Relaxed structures from a DFT study of an O vacancy near the interface of SiO2 on Si(001) (model 2)

They can include metastable forms and reference structures, such as a clean host or a free molecule. Learned potentials proposed many of the starting structures, and made any amorphous part.

A reaction's end (H7O83Si167, charge +1), relaxed in r2SCAN:
257
Lattice="12.1738 0 0 0 12.1738 0 0.0833 -0.0539 29.9199" pbc="T T T"
H 12.111 8.189 0.052
Si 9.06 6.935 0.202
Si 7.022 10.741 0.547
Si 4.1 5.243 0.677
O 7.843 7.917 0.653
Si 0.93 0.406 0.819
O 8.606 5.553 0.907
H 3.529 1.228 1.102
Si 10.062 3.005 1.113
O 3.865 6.798 1.053
Si 11.158 7.75 1.087
O 2.042 11.419 1.132
Si 4.913 1.756 1.218
Si 0.022 4.089 1.239
Si 10.904 11.641 1.258
Si 7.313 8.828 1.938
O 2.987 9.099 1.874
Si 6.144 0.05 2.216
Si 8.732 4.59 2.235
Si 1.137 2.326 2.304
Si 4.739 3.753 2.372
Si 3.539 7.651 2.411
Si 2.51 10.562 2.447
Si 9.92 1.142 2.49
Si 12.054 6.069 2.465
Si 10.986 9.65 2.461
Si 6.739 4.272 3.536
Si 5.585 7.996 3.505
Si 7.927 0.657 3.64
Si 9.028 9.183 3.619
Si 4.347 11.493 3.615
Si 2.96 3 3.684
Si 1.797 6.677 3.703
Si 10.271 5.461 3.821
Si 0.635 10.218 3.822
Si 11.649 1.806 3.881
Si 6.13 6.125 4.897
Si 3.68 1.159 4.979
Si 7.31 2.476 4.992
Si 2.393 4.837 5.049
Si 9.639 7.35 5.047
Si 4.94 9.712 5.015
Si 8.491 10.988 5.019
Si 0.051 12.099 5.131
Si 10.973 3.655 5.156
Si 1.223 8.43 5.167
Si 4.293 5.477 6.309
Si 1.897 0.558 6.419
Si 5.49 1.827 6.353
Si 9.115 3.031 6.426
Si 7.858 6.701 6.406
Si 11.504 7.886 6.433
Si 3.105 9.091 6.403
Si 6.705 10.356 6.407
Si 10.337 11.534 6.404
Si 0.619 4.268 6.484
Si 6.101 0.009 7.741
Si 4.886 3.657 7.717
Si 3.684 7.269 7.746
Si 9.743 1.19 7.762
Si 1.254 2.396 7.77
Si 8.505 4.871 7.765
Si 12.147 6.087 7.817
Si 7.284 8.528 7.77
Si 10.942 9.726 7.783
Si 2.489 10.917 7.776
Si 7.927 0.581 9.113
Si 11.59 1.775 9.118
Si 3.072 3.035 9.115
Si 6.693 4.246 9.125
Si 1.838 6.712 9.121
Si 5.47 7.914 9.133
Si 9.114 9.117 9.127
Si 0.627 10.33 9.116
Si 4.298 11.569 9.123
Si 10.325 5.458 9.155
Si 3.675 1.203 10.493
Si 7.296 2.388 10.467
Si 10.952 3.597 10.464
Si 2.449 4.872 10.457
Si 6.107 6.096 10.477
Si 9.735 7.314 10.491
Si 1.233 8.532 10.507
Si 4.878 9.754 10.492
Si 8.535 10.944 10.492
Si 0.029 12.132 10.511
Si 9.126 2.958 11.814
Si 0.61 4.247 11.789
Si 4.282 5.479 11.816
Si 6.705 10.365 11.843
Si 1.867 0.565 11.876
Si 5.492 1.791 11.868
Si 7.92 6.726 11.852
Si 11.554 7.935 11.855
Si 3.052 9.183 11.867
Si 10.373 11.502 11.872
Si 1.259 2.441 13.142
Si 8.513 4.823 13.094
Si 12.134 6.067 13.133
Si 3.698 7.332 13.141
Si 9.723 1.135 13.212
Si 4.912 3.657 13.177
Si 7.362 8.596 13.219
Si 10.991 9.72 13.323
Si 2.441 10.943 13.348
Si 6.043 12.125 13.262
Si 1.814 6.734 14.381
Si 11.61 1.797 14.454
Si 3.093 3.036 14.504
Si 6.752 4.267 14.527
Si 10.282 5.426 14.469
Si 5.529 7.953 14.51
Si 7.88 0.516 14.596
Si 9.148 9.159 14.703
Si 4.278 11.5 14.749
Si 0.611 10.345 14.766
Si 2.552 4.978 15.698
Si 7.408 2.443 15.85
Si 10.985 3.602 15.786
Si 6.368 6.2 15.817
Si 9.414 7.11 15.874
Si 12.167 0.144 16.017
Si 3.681 1.281 15.964
Si 1.17 8.347 15.972
Si 4.867 9.566 16.11
Si 8.5 10.979 16.151
O 7.88 6.653 16.448
Si 0.62 4.489 16.963
Si 4.237 6.031 17.033
Si 11.499 7.29 17.13
Si 10.114 0.269 17.24
Si 5.579 1.985 17.198
Si 9.362 2.59 17.178
Si 1.81 0.911 17.347
Si 3.222 8.221 17.283
Si 6.756 9.957 17.537
O 12.134 5.858 17.621
O 5.327 3.323 18.097
H 2.171 11.959 18.247
O 6.051 0.853 18.262
Si 1.476 2.999 18.512
O 11.348 8.105 18.526
O 9.139 3.339 18.665
Si 4.279 4.397 18.7
O 3.026 8.531 18.897
Si 6.032 11.605 19.014
O 2.9 3.612 19.06
O 9.881 10.171 19.193
Si 7.296 8.406 19.345
O 8.843 7.837 19.423
Si 10.487 11.659 19.398
O 6.279 7.123 19.529
Si 10.244 8.651 19.543
O 4.536 11.377 19.612
O 0.493 2.91 19.808
O 12.055 11.669 19.868
O 4.915 4.918 20.113
Si 8.937 3.166 20.252
O 7.062 11.699 20.274
Si 2.948 8.338 20.497
O 7.887 1.991 20.579
Si 5.368 6.371 20.64
H 7.084 9.211 20.571
O 9.651 0.095 20.655
O 2.328 0.013 20.809
O 1.449 7.929 20.94
Si 8.119 0.452 21.047
O 10.334 2.888 20.994
O 8.283 4.486 21.01
O 4.064 7.253 21.006
O 10.965 8.665 20.983
Si 3.665 11.271 20.962
Si 11.924 2.725 21.212
O 3.273 9.733 21.225
Si 0.753 12.078 21.182
O 11.736 6.359 21.737
Si 12.199 7.913 21.704
O 0.175 1.285 21.797
O 6.304 5.977 21.963
Si 7.255 4.714 22.211
O 4.566 11.734 22.216
O 0.148 3.831 22.315
O 0.65 10.941 22.3
H 7.944 0.312 22.496
O 6.645 3.39 22.85
Si 11.984 5.283 22.891
O 0.099 8.596 23.183
H 8.21 5.135 23.551
Si 12.207 10.175 23.564
Si 4.574 -0.01 23.763
O 4.928 1.568 23.763
O 10.643 5.302 23.827
O 1.022 5.822 23.776
O 10.691 10.717 23.781
Si 6.064 2.605 24.175
O 3.117 11.884 24.401
Si 9.438 4.722 24.646
O 5.696 11.401 24.625
O 9.445 3.133 24.657
O 8.179 10.596 24.756
O 7.265 1.818 24.928
O 6.261 8.87 24.938
O 0.937 10.469 24.882
O 3.178 5.226 24.976
O 5.581 6.33 24.971
Si 9.7 11.051 25.015
O 5.438 3.75 25.095
O 9.623 0.502 25.215
Si 1.597 5.416 25.215
Si 6.697 10.375 25.345
Si 8.793 1.859 25.47
Si 4.67 5.097 25.512
Si 2.358 10.969 25.493
O 0.896 3.996 25.621
Si 5.991 7.605 25.886
O 3.284 9.707 25.9
O 9.103 5.469 26.006
O 1.272 6.631 26.23
O 10.28 10.151 26.219
O 2.883 2.534 26.478
O 7.345 7.267 26.709
O 0.418 1.565 26.824
Si 1.339 2.921 26.768
O 4.807 7.894 26.938
O 2.127 11.781 26.867
O 8.845 2.258 27.021
O 6.655 10.514 26.973
O 4.645 5.152 27.123
H 3.559 2.536 27.165
Si 8.203 6.034 27.28
Si 3.7 9.005 27.31
O 11.991 8.495 27.505
Si 1.072 7.436 27.627
Si 11.102 9.868 27.575
Si 0.874 0.234 27.671
O 7.233 4.806 27.695
O 11.981 11.208 27.829
O 2.397 8.315 27.966
O 5.386 2.899 28.06
Si 5.704 4.493 28.142
O 1.137 3.692 28.153
O 5.517 0.289 28.25
O 4.409 10.057 28.325
Si 5.833 10.859 28.365
O 9.261 0.156 28.492
Si 8.888 1.73 28.547
O 9.118 6.559 28.498
O 0.902 6.271 28.753
O 9.977 9.789 28.758
Si 5.854 1.673 29.035
O 1.257 0.739 29.161
O 7.448 1.865 29.253
Si 1.301 4.779 29.321
O 9.886 2.648 29.413
O 5.476 5.116 29.6
Si 9.376 11.098 29.591
O 2.876 4.716 29.758

A reaction's end (H7O83Si167, charge +1), relaxed in r2SCAN:
257
Lattice="12.1738 0 0 0 12.1738 0 0.0833 -0.0539 29.9199" pbc="T T T"
H 12.098 8.204 0.038
Si 9.025 6.897 0.117
Si 7.003 10.729 0.545
O 7.827 7.891 0.606
Si 4.083 5.239 0.668
Si 0.916 0.404 0.817
O 8.595 5.525 0.86
O 3.858 6.795 1.043
Si 11.127 7.734 1.041
H 3.535 1.224 1.089
Si 10.05 2.998 1.123
O 2.032 11.418 1.119
Si 4.921 1.752 1.204
Si 0.007 4.077 1.245
Si 10.888 11.636 1.249
Si 7.311 8.797 1.905
O 2.987 9.1 1.862
Si 6.137 0.042 2.215
Si 8.718 4.596 2.216
Si 1.13 2.32 2.305
Si 4.736 3.75 2.36
Si 12.038 6.074 2.444
Si 3.531 7.649 2.401
Si 10.969 9.633 2.436
Si 2.501 10.56 2.435
Si 9.912 1.133 2.494
Si 6.733 4.274 3.528
Si 5.581 7.989 3.492
Si 7.92 0.651 3.64
Si 9.016 9.171 3.601
Si 4.337 11.492 3.61
Si 2.958 2.998 3.677
Si 1.785 6.678 3.688
Si 10.259 5.466 3.805
Si 0.621 10.209 3.802
Si 11.643 1.802 3.881
Si 6.127 6.124 4.894
Si 3.678 1.16 4.976
Si 7.308 2.477 4.986
Si 2.388 4.84 5.038
Si 9.635 7.349 5.042
Si 4.941 9.709 5.006
Si 8.487 10.978 5.01
Si 10.966 3.659 5.145
Si 0.047 12.09 5.123
Si 1.218 8.43 5.158
Si 4.288 5.478 6.304
Si 1.894 0.555 6.414
Si 5.489 1.828 6.35
Si 9.114 3.033 6.422
Si 7.856 6.701 6.404
Si 11.502 7.886 6.43
Si 3.104 9.091 6.395
Si 6.704 10.353 6.404
Si 10.334 11.529 6.399
Si 0.616 4.27 6.476
Si 6.104 0.01 7.739
Si 4.887 3.66 7.715
Si 3.685 7.272 7.744
Si 9.746 1.19 7.757
Si 1.254 2.397 7.764
Si 8.508 4.872 7.765
Si 12.15 6.089 7.815
Si 7.286 8.529 7.772
Si 10.944 9.726 7.784
Si 2.492 10.917 7.774
Si 7.932 0.583 9.113
Si 11.594 1.776 9.117
Si 3.073 3.037 9.113
Si 6.696 4.248 9.126
Si 1.841 6.714 9.122
Si 5.472 7.916 9.135
Si 9.118 9.118 9.131
Si 0.632 10.332 9.117
Si 4.301 11.571 9.123
Si 10.329 5.461 9.156
Si 3.68 1.206 10.495
Si 7.304 2.39 10.469
Si 10.96 3.599 10.466
Si 2.456 4.874 10.458
Si 6.116 6.099 10.479
Si 9.745 7.317 10.498
Si 1.242 8.537 10.512
Si 4.885 9.759 10.497
Si 8.543 10.948 10.498
Si 0.038 12.136 10.515
Si 9.135 2.961 11.819
Si 0.619 4.251 11.794
Si 4.291 5.483 11.818
Si 6.713 10.37 11.85
Si 1.876 0.57 11.884
Si 5.5 1.794 11.872
Si 7.93 6.73 11.859
Si 11.566 7.941 11.865
Si 3.061 9.189 11.876
Si 10.384 11.507 11.88
Si 8.528 4.826 13.101
Si 12.154 6.073 13.142
Si 3.716 7.337 13.145
Si 9.735 1.14 13.222
Si 1.269 2.446 13.151
Si 4.924 3.662 13.181
Si 7.376 8.604 13.227
Si 11.008 9.727 13.335
Si 6.053 12.13 13.272
Si 2.454 10.951 13.362
Si 1.839 6.736 14.392
Si 11.62 1.804 14.469
Si 3.106 3.043 14.511
Si 6.765 4.271 14.532
Si 10.301 5.431 14.476
Si 5.545 7.958 14.519
Si 7.891 0.522 14.606
Si 9.163 9.17 14.713
Si 0.628 10.355 14.786
Si 4.293 11.506 14.768
Si 2.581 4.983 15.716
Si 11.004 3.612 15.804
Si 6.391 6.205 15.824
Si 7.421 2.45 15.859
Si 9.436 7.119 15.878
Si 12.178 0.159 16.043
Si 3.695 1.294 15.979
Si 1.206 8.352 15.982
Si 4.892 9.566 16.129
Si 8.515 10.991 16.166
O 7.903 6.657 16.45
Si 0.647 4.496 16.98
Si 4.274 6.026 17.054
Si 11.531 7.298 17.123
Si 5.597 1.992 17.216
Si 9.365 2.623 17.197
Si 10.117 0.299 17.259
Si 3.259 8.211 17.311
Si 1.827 0.931 17.371
O 12.155 5.866 17.627
Si 6.786 9.948 17.557
O 5.373 3.326 18.128
O 6.048 0.837 18.262
H 2.192 11.975 18.263
Si 1.523 3.029 18.544
O 11.4 8.128 18.512
O 9.123 3.387 18.671
Si 4.342 4.411 18.743
O 3.08 8.492 18.932
Si 6.041 11.595 19.025
O 2.952 3.633 19.081
O 9.924 10.186 19.181
O 8.912 7.847 19.438
Si 7.357 8.397 19.371
Si 10.492 11.684 19.414
Si 10.306 8.673 19.537
O 6.359 7.109 19.569
O 4.545 11.354 19.624
O 0.568 2.973 19.866
O 12.064 11.724 19.874
O 4.977 4.927 20.154
Si 8.938 3.186 20.264
O 7.056 11.703 20.295
Si 3.022 8.299 20.536
O 7.895 1.993 20.555
H 7.154 9.219 20.587
O 9.645 0.066 20.69
Si 5.479 6.355 20.713
O 2.348 0.001 20.829
O 10.356 2.809 20.934
O 1.527 7.859 20.983
O 11.061 8.711 20.96
Si 3.681 11.252 20.977
Si 8.116 0.467 21.052
O 8.365 4.479 21.094
O 4.169 7.259 21.059
Si 11.934 2.729 21.219
O 3.284 9.717 21.249
Si 0.771 12.092 21.19
O 11.717 6.373 21.706
Si 0.079 7.907 21.696
O 0.219 1.305 21.823
O 6.428 5.992 22.021
O 4.583 11.714 22.233
O 0.636 10.948 22.298
O 12.212 3.825 22.377
Si 7.432 4.765 22.398
H 7.934 0.353 22.505
O 6.631 3.418 22.829
Si 11.87 5.308 22.883
O 0.132 8.59 23.18
Si 12.203 10.168 23.552
Si 4.579 -0.006 23.771
O 4.946 1.566 23.757
O 10.494 5.302 23.753
O 0.877 5.84 23.814
O 10.671 10.681 23.766
Si 6.035 2.662 24.133
Si 9.051 4.903 24.304
O 3.117 11.895 24.404
H 10.497 3.055 24.491
O 9.529 3.117 24.582
O 5.701 11.432 24.659
O 8.155 10.559 24.762
O 7.279 1.957 24.937
O 3.073 5.205 24.946
O 6.185 8.877 24.934
O 0.914 10.496 24.875
O 5.464 6.349 24.954
Si 9.677 11.013 24.992
O 5.351 3.765 25.064
O 9.59 0.485 25.16
Si 1.499 5.406 25.22
Si 6.668 10.36 25.358
Si 8.778 1.829 25.473
Si 4.569 5.101 25.483
Si 2.337 10.99 25.489
O 0.798 3.975 25.616
O 8.872 5.429 25.822
Si 5.901 7.607 25.875
O 3.245 9.722 25.912
O 10.266 10.158 26.216
O 1.223 6.611 26.258
O 2.818 2.523 26.444
O 7.25 7.265 26.699
O 0.354 1.565 26.831
Si 1.286 2.917 26.766
O 4.733 7.892 26.945
O 2.096 11.809 26.858
O 8.933 2.271 26.993
O 6.638 10.489 26.985
H 3.514 2.541 27.113
O 4.543 5.139 27.098
Si 8.108 5.993 27.184
Si 3.648 9.016 27.322
O 11.943 8.483 27.508
O 7.141 4.77 27.625
Si 1.029 7.431 27.645
Si 11.074 9.865 27.578
Si 0.841 0.235 27.674
O 11.962 11.198 27.836
O 5.285 2.885 28.036
O 2.34 8.333 27.976
O 1.117 3.701 28.144
Si 5.619 4.478 28.1
O 5.504 0.278 28.237
O 4.376 10.061 28.332
O 9.051 6.489 28.411
Si 5.809 10.848 28.37
O 9.225 0.164 28.485
Si 8.884 1.745 28.532
O 9.939 9.794 28.749
O 0.872 6.269 28.775
Si 5.82 1.677 29.003
O 1.232 0.746 29.158
O 7.416 1.923 29.153
Si 1.276 4.773 29.329
O 9.872 2.644 29.421
O 5.435 5.108 29.562
Si 9.347 11.104 29.588
O 2.847 4.71 29.769

A reaction's end (H7O83Si167, charge +1), relaxed in HSE06:
257
Lattice="12.1738 0 0 0 12.1738 0 0.0833 -0.0539 29.9199" pbc="T T T"
H 12.084 8.167 0.067
Si 9.039 6.925 0.229
Si 7.025 10.735 0.563
Si 4.101 5.246 0.696
O 7.826 7.904 0.687
Si 0.929 0.4 0.842
O 8.599 5.543 0.936
Si 10.056 3.002 1.137
O 3.893 6.797 1.087
Si 11.138 7.739 1.11
H 3.529 1.22 1.154
Si 4.916 1.747 1.245
O 2.044 11.422 1.161
Si 0.012 4.088 1.26
Si 10.908 11.633 1.287
O 2.989 9.097 1.898
Si 7.309 8.828 1.963
Si 6.15 0.042 2.234
Si 1.133 2.326 2.316
Si 8.732 4.586 2.263
Si 4.745 3.75 2.385
Si 3.543 7.652 2.433
Si 9.923 1.137 2.511
Si 12.046 6.066 2.487
Si 10.985 9.641 2.484
Si 2.513 10.557 2.467
Si 5.586 8.002 3.529
Si 6.739 4.268 3.556
Si 9.026 9.182 3.636
Si 4.352 11.489 3.628
Si 7.93 0.654 3.656
Si 2.961 2.998 3.69
Si 1.795 6.676 3.714
Si 10.269 5.46 3.842
Si 0.635 10.213 3.837
Si 11.651 1.807 3.894
Si 6.132 6.124 4.909
Si 3.682 1.159 4.984
Si 7.31 2.473 5.005
Si 4.942 9.714 5.033
Si 8.492 10.988 5.032
Si 2.393 4.834 5.055
Si 9.637 7.35 5.061
Si 0.051 12.097 5.138
Si 10.974 3.653 5.169
Si 1.224 8.426 5.179
Si 4.292 5.475 6.312
Si 1.899 0.557 6.421
Si 5.489 1.825 6.359
Si 9.116 3.029 6.434
Si 7.857 6.7 6.416
Si 11.503 7.884 6.441
Si 3.106 9.091 6.411
Si 6.707 10.357 6.418
Si 10.339 11.533 6.41
Si 0.622 4.268 6.49
Si 6.101 0.01 7.745
Si 4.886 3.657 7.718
Si 3.685 7.267 7.747
Si 9.745 1.188 7.764
Si 1.256 2.394 7.77
Si 8.506 4.869 7.769
Si 12.148 6.086 7.82
Si 7.283 8.527 7.775
Si 10.943 9.724 7.787
Si 2.489 10.917 7.778
Si 7.928 0.581 9.111
Si 11.592 1.774 9.115
Si 3.073 3.035 9.113
Si 6.693 4.245 9.124
Si 1.839 6.712 9.12
Si 5.469 7.913 9.132
Si 9.115 9.116 9.127
Si 0.628 10.329 9.114
Si 4.297 11.57 9.121
Si 10.325 5.457 9.154
Si 3.675 1.202 10.488
Si 7.297 2.386 10.461
Si 10.953 3.595 10.457
Si 2.45 4.872 10.45
Si 6.108 6.096 10.471
Si 9.736 7.313 10.487
Si 1.234 8.532 10.503
Si 4.877 9.754 10.485
Si 8.536 10.944 10.487
Si 0.03 12.132 10.505
Si 9.128 2.955 11.803
Si 0.61 4.248 11.777
Si 4.283 5.48 11.806
Si 7.92 6.726 11.844
Si 11.555 7.936 11.847
Si 6.703 10.367 11.831
Si 1.868 0.564 11.867
Si 5.493 1.789 11.859
Si 3.053 9.185 11.858
Si 10.374 11.501 11.862
Si 1.259 2.442 13.124
Si 8.514 4.818 13.076
Si 12.134 6.066 13.118
Si 3.7 7.334 13.127
Si 9.723 1.133 13.198
Si 4.915 3.657 13.162
Si 7.362 8.6 13.202
Si 10.994 9.722 13.312
Si 2.442 10.943 13.336
Si 6.042 12.123 13.251
Si 11.61 1.796 14.434
Si 10.283 5.419 14.448
Si 1.814 6.737 14.36
Si 3.093 3.038 14.479
Si 6.756 4.262 14.509
Si 5.531 7.958 14.491
Si 7.882 0.513 14.579
Si 9.145 9.162 14.682
Si 4.277 11.499 14.735
Si 0.615 10.346 14.751
Si 2.556 4.981 15.668
Si 7.41 2.436 15.831
Si 10.986 3.598 15.766
Si 6.376 6.203 15.786
Si 9.414 7.11 15.84
Si 3.677 1.286 15.939
Si 12.173 0.149 15.994
Si 1.171 8.345 15.951
Si 4.869 9.566 16.094
Si 8.501 10.979 16.131
O 7.884 6.655 16.414
Si 0.624 4.494 16.93
Si 4.244 6.037 16.991
Si 11.496 7.288 17.097
Si 10.12 0.267 17.208
Si 5.574 1.988 17.172
Si 9.362 2.584 17.155
Si 1.808 0.931 17.326
Si 3.223 8.215 17.258
Si 6.754 9.971 17.52
O 12.126 5.856 17.576
O 5.332 3.339 18.05
O 6.021 0.861 18.247
H 2.172 11.989 18.234
Si 1.487 3.023 18.489
O 11.338 8.085 18.499
O 9.13 3.32 18.645
Si 4.292 4.411 18.662
O 3.019 8.494 18.875
O 2.915 3.631 19.02
Si 6.026 11.617 18.999
O 9.924 10.173 19.158
Si 7.3 8.429 19.336
O 8.844 7.863 19.417
Si 10.505 11.666 19.367
O 6.285 7.149 19.526
Si 10.256 8.651 19.522
O 4.543 11.375 19.617
O 0.523 2.957 19.797
O 12.067 11.702 19.848
O 4.931 4.931 20.071
Si 8.949 3.162 20.235
O 7.067 11.713 20.246
Si 2.948 8.319 20.475
O 9.655 0.092 20.615
O 7.905 1.992 20.588
Si 5.379 6.375 20.621
H 7.088 9.243 20.555
O 2.335 0.003 20.805
O 1.455 7.908 20.932
Si 8.133 0.447 21.027
O 10.357 2.891 20.952
O 8.3 4.479 21.004
O 4.071 7.246 20.992
O 10.983 8.662 20.956
Si 3.666 11.257 20.958
Si 11.943 2.753 21.19
O 3.265 9.719 21.191
Si 0.759 12.099 21.166
Si 12.207 7.918 21.696
O 0.206 1.317 21.769
O 11.729 6.374 21.761
O 6.314 5.967 21.938
Si 7.267 4.71 22.197
O 4.554 11.694 22.227
O 0.135 3.851 22.309
O 0.621 10.976 22.291
H 7.968 0.28 22.473
O 6.654 3.396 22.846
Si 11.974 5.292 22.906
O 0.11 8.623 23.161
H 8.213 5.136 23.548
Si 12.209 10.196 23.556
O 4.958 1.548 23.732
Si 4.589 -0.025 23.764
O 10.633 5.303 23.84
O 1.008 5.816 23.8
O 10.693 10.718 23.802
Si 6.064 2.607 24.161
O 3.143 11.895 24.428
O 5.714 11.388 24.619
O 9.446 3.142 24.69
Si 9.432 4.728 24.663
O 8.187 10.578 24.782
O 7.264 1.844 24.937
O 0.954 10.486 24.86
O 3.161 5.242 25
O 5.572 6.324 24.974
O 6.266 8.86 24.956
Si 9.7 11.051 25.031
O 5.399 3.742 25.062
O 9.605 0.503 25.215
Si 1.581 5.419 25.24
Si 6.701 10.364 25.36
Si 8.788 1.863 25.485
Si 4.658 5.092 25.509
Si 2.36 10.982 25.5
O 0.888 4.002 25.655
Si 5.978 7.594 25.895
O 3.271 9.717 25.923
O 9.084 5.48 26.015
O 1.245 6.633 26.248
O 10.288 10.167 26.239
O 2.868 2.528 26.498
O 7.317 7.251 26.734
Si 1.333 2.926 26.797
O 0.408 1.575 26.863
O 4.783 7.885 26.93
O 2.109 11.792 26.869
O 8.841 2.238 27.04
O 6.642 10.516 26.983
O 4.654 5.132 27.118
H 3.552 2.538 27.173
Si 8.186 6.026 27.3
Si 3.691 9.001 27.32
O 11.987 8.504 27.529
Si 1.06 7.439 27.644
Si 11.101 9.877 27.596
Si 0.87 0.237 27.693
O 7.227 4.791 27.71
O 11.982 11.211 27.853
O 2.389 8.31 27.974
O 5.37 2.887 28.082
Si 5.698 4.477 28.15
O 1.15 3.699 28.181
O 5.498 0.274 28.28
O 4.415 10.034 28.341
Si 5.829 10.849 28.381
O 9.266 0.161 28.535
O 9.091 6.551 28.525
Si 8.878 1.727 28.57
O 0.892 6.276 28.769
O 9.978 9.797 28.777
Si 5.839 1.659 29.054
O 1.257 0.726 29.185
O 7.432 1.849 29.26
Si 1.293 4.789 29.346
O 9.858 2.656 29.442
O 5.458 5.108 29.6
Si 9.38 11.097 29.62
O 2.856 4.739 29.805
